Relaxed structures: Fm-3m Cu(100) on P-62m SrAs(10-10)

16 cells of Cu(100) on 2 of SrAs(10-10), with [05-3] along [1-213]; the film is strained by +2.9% and −1.7% in the plane and −0.7% along its normal. The learned potential PET-MAD placed the film on the substrate, for up to three pairs of terminations. DFT then relaxed up to 6 Å on each side of the interface, with the rest of the substrate held and the rest of the film rigid, and the same atoms of each slab alone.

The interface (As48Cu112Sr48), relaxed in r2SCAN+rVV10:
208
Lattice="6.2422 8.2628 0 -6.2422 8.2628 0 0 0 53.76" pbc="T T F"
Sr -3.121 10.593 7.443
Sr 3.122 10.593 7.443
As -4.996 8.291 7.535
As -1.254 8.29 7.53
As 1.247 8.291 7.535
As 4.988 8.29 7.53
Sr 0.001 5.605 7.671
Sr 0.001 13.867 7.671
As -1.864 4.144 9.726
As 1.867 4.143 9.729
As -1.864 12.407 9.726
As 1.867 12.405 9.729
Sr -3.122 7.087 9.823
Sr 3.121 7.087 9.823
Sr -0.003 1.588 9.883
Sr -0.003 9.851 9.883
Sr 0 5.413 12.036
Sr 0 13.676 12.036
As -4.966 8.263 12.2
As -1.277 8.263 12.2
As 1.277 8.263 12.2
As 4.966 8.263 12.2
Sr -3.121 10.927 12.356
Sr 3.121 10.927 12.356
Sr -3.121 6.796 14.43
Sr 3.121 6.796 14.43
As -1.277 4.131 14.586
As 1.277 4.131 14.586
As -1.277 12.394 14.586
As 1.277 12.394 14.586
Sr 0 1.282 14.75
Sr 0 9.545 14.75
Sr 0 5.699 16.971
As -4.367 8.263 16.971
As -1.875 8.263 16.971
As 1.875 8.263 16.971
As 4.367 8.263 16.971
Sr -3.121 11.196 16.971
Sr 3.121 11.196 16.971
Sr 0 13.962 16.971
Sr 0 1.282 19.191
Sr 0 9.545 19.191
As -1.277 4.131 19.356
As 1.277 4.131 19.356
As -1.277 12.394 19.356
As 1.277 12.394 19.356
Sr -3.121 6.796 19.512
Sr 3.121 6.796 19.512
Sr -3.121 10.927 21.586
Sr 3.121 10.927 21.586
As -4.966 8.263 21.741
As -1.277 8.263 21.741
As 1.277 8.263 21.741
As 4.966 8.263 21.741
Sr 0 5.413 21.906
Sr 0 13.676 21.906
Sr 0 1.567 24.127
As -1.875 4.131 24.127
As 1.875 4.131 24.127
Sr -3.121 7.065 24.127
Sr 3.121 7.065 24.127
Sr 0 9.83 24.127
As -1.875 12.394 24.127
As 1.875 12.394 24.127
Sr 0 5.413 26.347
Sr 0 13.676 26.347
As -4.966 8.263 26.512
As -1.277 8.263 26.512
As 1.277 8.263 26.512
As 4.966 8.263 26.512
Sr -3.121 10.927 26.667
Sr 3.121 10.927 26.667
Sr -3.121 6.796 28.742
Sr 3.121 6.796 28.742
As -1.277 4.131 28.897
As 1.277 4.131 28.897
As -1.277 12.394 28.897
As 1.277 12.394 28.897
Sr 0 1.282 29.062
Sr 0 9.545 29.062
As -1.82 8.209 31.19
As 1.824 8.249 31.213
As -4.4 8.267 31.177
As 4.388 8.315 31.192
Sr -3.084 11.109 31.191
Sr 3.075 11.18 31.317
Sr -0.023 13.958 31.286
Sr 0.026 5.571 31.442
Sr 0.006 1.383 33.347
Sr -0.021 9.554 33.382
Sr -3.165 6.765 33.501
Sr 3.172 6.786 33.53
As -1.473 12.344 33.555
As 1.279 12.476 33.865
As 1.861 3.864 33.975
As -1.574 4.092 34.022
Cu -2.484 11.546 35.657
Cu -0.577 13.206 35.678
Cu 0.175 3.815 35.766
Cu -1.329 5.932 35.821
Cu -4.445 10.029 35.845
Cu 4.44 10.525 35.806
Cu 2.899 12.653 35.763
Cu 2.089 5.412 35.914
Cu 0.577 7.489 35.895
Cu 2.534 8.966 35.914
Cu 1.014 11.025 35.867
Cu 1.323 14.754 35.921
Cu 6.046 8.466 36.016
Cu 4.141 6.993 36.128
Cu -2.926 8.03 36.058
Cu -0.999 9.474 36.076
Cu -0.007 2.082 37.619
Cu 1.947 3.587 37.602
Cu -1.572 4.099 37.592
Cu -3.114 6.129 37.625
Cu 2.734 10.842 37.643
Cu -0.79 11.378 37.591
Cu 1.173 12.876 37.598
Cu -2.315 13.34 37.597
Cu 0.367 5.625 37.656
Cu 2.302 7.175 37.67
Cu -1.145 7.647 37.681
Cu -4.689 8.267 37.683
Cu 4.269 8.837 37.683
Cu 0.808 9.291 37.667
Cu -2.76 9.88 37.678
Cu -0.354 14.877 37.704
Cu 0.191 3.848 39.408
Cu 2.157 5.378 39.412
Cu -1.373 5.893 39.434
Cu 4.095 6.944 39.403
Cu 0.585 7.462 39.433
Cu -2.92 7.986 39.407
Cu 6.037 8.498 39.413
Cu 2.531 9.011 39.431
Cu -0.978 9.531 39.404
Cu -4.504 10.059 39.43
Cu 4.484 10.584 39.432
Cu 0.962 11.091 39.415
Cu -2.541 11.612 39.427
Cu 2.922 12.623 39.41
Cu -0.575 13.123 39.428
Cu 1.387 14.688 39.428
Cu -0.001 2.041 41.188
Cu 1.949 3.59 41.188
Cu -1.562 4.106 41.188
Cu 0.389 5.656 41.188
Cu -3.123 6.172 41.188
Cu 2.339 7.205 41.188
Cu -1.172 7.721 41.188
Cu -4.683 8.238 41.188
Cu 4.29 8.754 41.188
Cu 0.779 9.271 41.188
Cu -2.732 9.787 41.188
Cu 2.73 10.82 41.188
Cu -0.782 11.336 41.188
Cu 1.169 12.886 41.188
Cu -2.342 13.402 41.188
Cu -0.392 14.951 41.188
Cu 0.193 3.849 42.927
Cu 2.143 5.399 42.927
Cu -1.368 5.915 42.927
Cu 4.094 6.948 42.927
Cu 0.583 7.464 42.927
Cu -2.928 7.981 42.927
Cu 6.045 8.497 42.927
Cu 2.534 9.014 42.927
Cu -0.978 9.53 42.927
Cu -4.489 10.046 42.927
Cu 4.484 10.563 42.927
Cu 0.973 11.079 42.927
Cu -2.538 11.596 42.927
Cu 2.924 12.629 42.927
Cu -0.587 13.145 42.927
Cu 1.363 14.694 42.927
Cu -0.004 2.039 44.692
Cu 1.947 3.589 44.692
Cu -1.565 4.105 44.692
Cu 0.386 5.654 44.692
Cu -3.125 6.171 44.692
Cu 2.337 7.204 44.692
Cu -1.174 7.72 44.692
Cu -4.686 8.237 44.692
Cu 4.288 8.753 44.692
Cu 0.776 9.269 44.692
Cu -2.735 9.786 44.692
Cu 2.727 10.819 44.692
Cu -0.784 11.335 44.692
Cu 1.166 12.884 44.692
Cu -2.345 13.401 44.692
Cu -0.394 14.95 44.692
Cu 0.19 3.847 46.395
Cu 2.141 5.396 46.395
Cu -1.37 5.912 46.395
Cu 4.092 6.945 46.395
Cu 0.581 7.462 46.395
Cu -2.931 7.978 46.395
Cu 6.042 8.495 46.395
Cu 2.531 9.011 46.395
Cu -0.98 9.527 46.395
Cu -4.491 10.044 46.395
Cu 4.482 10.56 46.395
Cu 0.971 11.077 46.395
Cu -2.541 11.593 46.395
Cu 2.921 12.626 46.395
Cu -0.59 13.142 46.395
Cu 1.361 14.692 46.395

The strained slab of Fm-3m Cu(100) alone (Cu112), relaxed in r2SCAN+rVV10:
112
Lattice="6.2422 8.2628 0 -6.2422 8.2628 0 0 0 24" pbc="T T F"
Cu 0.194 3.848 6.749
Cu 2.144 5.397 6.749
Cu -1.367 5.914 6.749
Cu 4.095 6.947 6.749
Cu 0.584 7.463 6.749
Cu -2.927 7.98 6.749
Cu 6.046 8.496 6.749
Cu 2.535 9.012 6.749
Cu -0.977 9.529 6.749
Cu -4.488 10.045 6.749
Cu 4.485 10.562 6.749
Cu 0.974 11.078 6.749
Cu -2.537 11.595 6.749
Cu 2.925 12.627 6.749
Cu -0.587 13.144 6.749
Cu 1.364 14.693 6.749
Cu -0.001 2.041 8.458
Cu 1.95 3.59 8.458
Cu -1.562 4.107 8.458
Cu 0.389 5.656 8.458
Cu -3.122 6.172 8.458
Cu 2.34 7.205 8.458
Cu -1.171 7.722 8.458
Cu -4.683 8.238 8.458
Cu 4.29 8.754 8.458
Cu 0.779 9.271 8.458
Cu -2.732 9.787 8.458
Cu 2.73 10.82 8.458
Cu -0.781 11.337 8.458
Cu 1.169 12.886 8.458
Cu -2.342 13.402 8.458
Cu -0.391 14.952 8.458
Cu 0.194 3.849 10.235
Cu 2.145 5.398 10.235
Cu -1.366 5.914 10.235
Cu 4.096 6.947 10.235
Cu 0.584 7.463 10.235
Cu -2.927 7.98 10.235
Cu 6.046 8.496 10.235
Cu 2.535 9.013 10.235
Cu -0.976 9.529 10.235
Cu -4.487 10.046 10.235
Cu 4.486 10.562 10.235
Cu 0.975 11.079 10.235
Cu -2.537 11.595 10.235
Cu 2.925 12.628 10.235
Cu -0.586 13.144 10.235
Cu 1.365 14.693 10.235
Cu 0 2.041 11.998
Cu 1.95 3.59 11.998
Cu -1.561 4.107 11.998
Cu 0.39 5.656 11.998
Cu -3.122 6.173 11.998
Cu 2.34 7.205 11.998
Cu -1.171 7.722 11.998
Cu -4.682 8.238 11.998
Cu 4.291 8.755 11.998
Cu 0.78 9.271 11.998
Cu -2.731 9.787 11.998
Cu 2.731 10.82 11.998
Cu -0.781 11.337 11.998
Cu 1.17 12.886 11.998
Cu -2.341 13.402 11.998
Cu -0.391 14.952 11.998
Cu 0.194 3.85 13.737
Cu 2.144 5.399 13.737
Cu -1.367 5.915 13.737
Cu 4.095 6.948 13.737
Cu 0.584 7.465 13.737
Cu -2.927 7.981 13.737
Cu 6.046 8.498 13.737
Cu 2.535 9.014 13.737
Cu -0.977 9.53 13.737
Cu -4.488 10.047 13.737
Cu 4.485 10.563 13.737
Cu 0.974 11.08 13.737
Cu -2.537 11.596 13.737
Cu 2.925 12.629 13.737
Cu -0.586 13.146 13.737
Cu 1.364 14.695 13.737
Cu -0.003 2.04 15.502
Cu 1.948 3.589 15.502
Cu -1.564 4.106 15.502
Cu 0.387 5.655 15.502
Cu -3.124 6.171 15.502
Cu 2.338 7.204 15.502
Cu -1.173 7.721 15.502
Cu -4.685 8.237 15.502
Cu 4.289 8.754 15.502
Cu 0.777 9.27 15.502
Cu -2.734 9.786 15.502
Cu 2.728 10.819 15.502
Cu -0.783 11.336 15.502
Cu 1.167 12.885 15.502
Cu -2.344 13.401 15.502
Cu -0.393 14.951 15.502
Cu 0.192 3.847 17.205
Cu 2.142 5.396 17.205
Cu -1.369 5.913 17.205
Cu 4.093 6.946 17.205
Cu 0.582 7.462 17.205
Cu -2.93 7.978 17.205
Cu 6.043 8.495 17.205
Cu 2.532 9.011 17.205
Cu -0.979 9.528 17.205
Cu -4.49 10.044 17.205
Cu 4.483 10.561 17.205
Cu 0.972 11.077 17.205
Cu -2.539 11.593 17.205
Cu 2.922 12.626 17.205
Cu -0.589 13.143 17.205
Cu 1.362 14.692 17.205
